Relaxed structures from a DFT study of the reaction H(g) + H* → H2(g) (abstraction by a radical) at a surface Si atom on H-covered Si(001)-2×1, with one C atom just under the site

They can include metastable forms and reference structures, such as a clean host or a free molecule. Learned potentials proposed many of the starting structures, and made any amorphous part.

A slab (CH48Si111), relaxed in r2SCAN+rVV10 with the first 64 atoms held:
160
Lattice="15.3748 0 0 0 15.3748 0 0 0 25" pbc="T T F"
H 1.922 0.789 6
H 5.766 0.789 6
H 9.609 0.789 6
H 13.453 0.789 6
H 1.922 3.055 6
H 5.766 3.055 6
H 9.609 3.055 6
H 13.453 3.055 6
H 1.922 4.633 6
H 5.766 4.633 6
H 9.609 4.633 6
H 13.453 4.633 6
H 1.922 6.899 6
H 5.766 6.899 6
H 9.609 6.899 6
H 13.453 6.899 6
H 1.922 8.476 6
H 5.766 8.476 6
H 9.609 8.476 6
H 13.453 8.476 6
H 1.922 10.742 6
H 5.766 10.742 6
H 9.609 10.742 6
H 13.453 10.742 6
H 1.922 12.32 6
H 5.766 12.32 6
H 9.609 12.32 6
H 13.453 12.32 6
H 1.922 14.586 6
H 5.766 14.586 6
H 9.609 14.586 6
H 13.453 14.586 6
Si 1.922 1.922 6.968
Si 5.766 1.922 6.968
Si 9.609 1.922 6.968
Si 13.453 1.922 6.968
Si 1.922 5.766 6.968
Si 5.766 5.766 6.968
Si 9.609 5.766 6.968
Si 13.453 5.766 6.968
Si 1.922 9.609 6.968
Si 5.766 9.609 6.968
Si 9.609 9.609 6.968
Si 13.453 9.609 6.968
Si 1.922 13.453 6.968
Si 5.766 13.453 6.968
Si 9.609 13.453 6.968
Si 13.453 13.453 6.968
Si 0 1.922 8.327
Si 3.844 1.922 8.327
Si 7.687 1.922 8.327
Si 11.531 1.922 8.327
Si 0 5.766 8.327
Si 3.844 5.766 8.327
Si 7.687 5.766 8.327
Si 11.531 5.766 8.327
Si 0 9.609 8.327
Si 3.844 9.609 8.327
Si 7.687 9.609 8.327
Si 11.531 9.609 8.327
Si 0 13.453 8.327
Si 3.844 13.453 8.327
Si 7.687 13.453 8.327
Si 11.531 13.453 8.327
Si 11.558 0 9.689
Si 15.327 0.002 9.691
Si 7.657 3.835 9.664
Si 15.359 3.846 9.688
Si 3.902 3.856 9.694
Si 11.564 3.854 9.691
Si 3.902 7.674 9.694
Si 7.657 7.696 9.664
Si 11.564 7.677 9.691
Si 15.359 7.685 9.687
Si 3.863 11.534 9.678
Si 7.647 11.534 9.677
Si 11.558 11.531 9.689
Si 15.327 11.53 9.691
Si 3.863 15.372 9.678
Si 7.647 15.372 9.677
Si 1.911 0.001 10.957
Si 1.947 3.851 10.963
Si 9.59 3.856 10.95
Si 1.947 7.679 10.963
Si 9.59 7.675 10.95
Si 1.911 11.53 10.957
Si 9.596 11.539 10.955
Si 9.596 15.367 10.955
Si 13.438 0.008 11.148
Si 13.463 3.842 11.12
Si 5.81 3.869 11.139
Si 5.81 7.662 11.14
Si 13.463 7.689 11.12
Si 5.753 11.541 11.106
Si 13.438 11.522 11.148
Si 5.753 15.364 11.106
Si 9.583 1.925 12.246
Si 9.583 9.606 12.246
Si 1.916 1.924 12.271
Si 2.04 5.765 12.291
Si 9.448 5.766 12.293
Si 1.916 9.607 12.271
Si 1.907 13.453 12.272
Si 9.589 13.453 12.284
Si 5.745 1.914 12.481
Si 13.48 5.766 12.506
Si 5.745 9.617 12.481
Si 5.753 13.453 12.519
Si 13.431 13.453 12.547
Si 13.431 1.943 12.554
Si 6.103 5.766 12.59
Si 13.431 9.588 12.553
C 7.898 5.765 13.491
Si 3.738 1.919 13.75
Si 7.751 2.023 13.71
Si 11.392 5.765 13.683
Si 7.751 9.508 13.71
Si 3.738 9.611 13.75
Si 0.111 1.936 13.777
Si 11.365 1.957 13.772
Si 0.172 5.765 13.751
Si 3.927 5.765 13.78
Si 0.111 9.595 13.777
Si 11.365 9.574 13.772
Si 0.099 13.453 13.774
Si 3.724 13.453 13.758
Si 7.772 13.453 13.778
Si 11.391 13.453 13.789
Si 8.259 4.191 14.612
Si 8.259 7.34 14.611
Si 10.656 3.92 14.903
Si 10.656 7.611 14.903
Si 0.718 0.005 14.986
Si 3.128 0.003 14.977
Si 10.77 0.025 14.985
Si 8.362 0.074 14.973
Si 0.776 3.856 14.982
Si 3.191 3.854 14.974
Si 0.776 7.675 14.982
Si 3.191 7.677 14.974
Si 0.719 11.526 14.986
Si 3.128 11.528 14.977
Si 8.362 11.457 14.973
Si 10.77 11.506 14.985
H 7.601 4.397 15.936
H 7.602 7.133 15.935
H 11.026 3.942 16.35
H 11.026 7.59 16.35
H 0.191 0.006 16.383
H 3.668 0.003 16.37
H 11.29 0.036 16.385
H 7.829 0.065 16.368
H 3.71 3.804 16.374
H 0.256 3.871 16.382
H 0.255 7.659 16.382
H 3.71 7.728 16.374
H 0.191 11.524 16.383
H 3.668 11.529 16.37
H 7.829 11.465 16.368
H 11.29 11.496 16.385

A slab (CH47Si111, net moment 1 μB), relaxed in r2SCAN+rVV10 with the first 64 atoms held:
159
Lattice="15.3748 0 0 0 15.3748 0 0 0 25" pbc="T T F"
H 1.922 0.789 6
H 5.766 0.789 6
H 9.609 0.789 6
H 13.453 0.789 6
H 1.922 3.055 6
H 5.766 3.055 6
H 9.609 3.055 6
H 13.453 3.055 6
H 1.922 4.633 6
H 5.766 4.633 6
H 9.609 4.633 6
H 13.453 4.633 6
H 1.922 6.899 6
H 5.766 6.899 6
H 9.609 6.899 6
H 13.453 6.899 6
H 1.922 8.476 6
H 5.766 8.476 6
H 9.609 8.476 6
H 13.453 8.476 6
H 1.922 10.742 6
H 5.766 10.742 6
H 9.609 10.742 6
H 13.453 10.742 6
H 1.922 12.32 6
H 5.766 12.32 6
H 9.609 12.32 6
H 13.453 12.32 6
H 1.922 14.586 6
H 5.766 14.586 6
H 9.609 14.586 6
H 13.453 14.586 6
Si 1.922 1.922 6.968
Si 5.766 1.922 6.968
Si 9.609 1.922 6.968
Si 13.453 1.922 6.968
Si 1.922 5.766 6.968
Si 5.766 5.766 6.968
Si 9.609 5.766 6.968
Si 13.453 5.766 6.968
Si 1.922 9.609 6.968
Si 5.766 9.609 6.968
Si 9.609 9.609 6.968
Si 13.453 9.609 6.968
Si 1.922 13.453 6.968
Si 5.766 13.453 6.968
Si 9.609 13.453 6.968
Si 13.453 13.453 6.968
Si 0 1.922 8.327
Si 3.844 1.922 8.327
Si 7.687 1.922 8.327
Si 11.531 1.922 8.327
Si 0 5.766 8.327
Si 3.844 5.766 8.327
Si 7.687 5.766 8.327
Si 11.531 5.766 8.327
Si 0 9.609 8.327
Si 3.844 9.609 8.327
Si 7.687 9.609 8.327
Si 11.531 9.609 8.327
Si 0 13.453 8.327
Si 3.844 13.453 8.327
Si 7.687 13.453 8.327
Si 11.531 13.453 8.327
Si 11.558 0 9.69
Si 15.327 0.002 9.691
Si 7.659 3.835 9.665
Si 15.359 3.846 9.687
Si 3.902 3.856 9.694
Si 11.564 3.853 9.691
Si 3.901 7.675 9.693
Si 7.656 7.696 9.664
Si 11.562 7.677 9.692
Si 15.357 7.685 9.688
Si 3.863 11.534 9.678
Si 7.648 11.534 9.678
Si 11.558 11.531 9.689
Si 15.328 11.53 9.69
Si 3.863 15.372 9.678
Si 7.647 15.372 9.678
Si 1.91 0.001 10.957
Si 1.947 3.851 10.962
Si 9.592 3.854 10.951
Si 1.946 7.679 10.963
Si 9.588 7.677 10.951
Si 1.911 11.53 10.957
Si 9.597 11.538 10.958
Si 9.595 15.367 10.956
Si 13.437 0.009 11.149
Si 13.464 3.841 11.118
Si 5.809 3.867 11.138
Si 5.808 7.661 11.138
Si 13.462 7.689 11.121
Si 5.753 11.541 11.106
Si 13.439 11.524 11.146
Si 5.753 15.364 11.106
Si 9.582 1.924 12.248
Si 1.915 1.924 12.271
Si 2.039 5.765 12.291
Si 9.449 5.77 12.295
Si 1.915 9.607 12.27
Si 9.582 9.602 12.254
Si 1.906 13.453 12.272
Si 9.589 13.453 12.284
Si 5.745 1.913 12.481
Si 13.481 5.763 12.504
Si 5.738 9.615 12.479
Si 5.752 13.453 12.519
Si 13.431 13.453 12.546
Si 13.43 1.944 12.554
Si 6.097 5.764 12.585
Si 13.432 9.591 12.551
C 7.888 5.76 13.483
Si 3.737 1.919 13.749
Si 7.749 2.024 13.713
Si 0.171 5.765 13.75
Si 11.396 5.76 13.683
Si 7.738 9.514 13.714
Si 0.11 1.936 13.777
Si 11.363 1.957 13.774
Si 3.925 5.766 13.779
Si 0.11 9.596 13.776
Si 3.735 9.611 13.751
Si 11.37 9.576 13.773
Si 0.098 13.453 13.774
Si 3.723 13.453 13.759
Si 7.772 13.453 13.777
Si 11.39 13.452 13.789
Si 8.254 4.194 14.617
Si 8.287 7.348 14.573
Si 10.652 3.919 14.904
Si 10.667 7.608 14.899
Si 0.718 0.005 14.986
Si 3.127 0.003 14.978
Si 10.769 0.024 14.986
Si 8.361 0.074 14.974
Si 0.775 3.856 14.982
Si 3.19 3.854 14.974
Si 0.774 7.675 14.981
Si 3.189 7.676 14.974
Si 0.718 11.526 14.986
Si 3.126 11.529 14.978
Si 8.361 11.459 14.976
Si 10.769 11.506 14.986
H 7.599 4.405 15.941
H 11.025 7.589 16.347
H 0.191 0.006 16.383
H 3.667 0.003 16.37
H 11.289 0.034 16.386
H 7.828 0.063 16.369
H 3.709 3.804 16.373
H 0.254 3.871 16.382
H 11.023 3.944 16.35
H 0.252 7.659 16.381
H 3.707 7.727 16.374
H 0.19 11.524 16.383
H 3.667 11.528 16.37
H 7.829 11.467 16.371
H 11.287 11.497 16.386
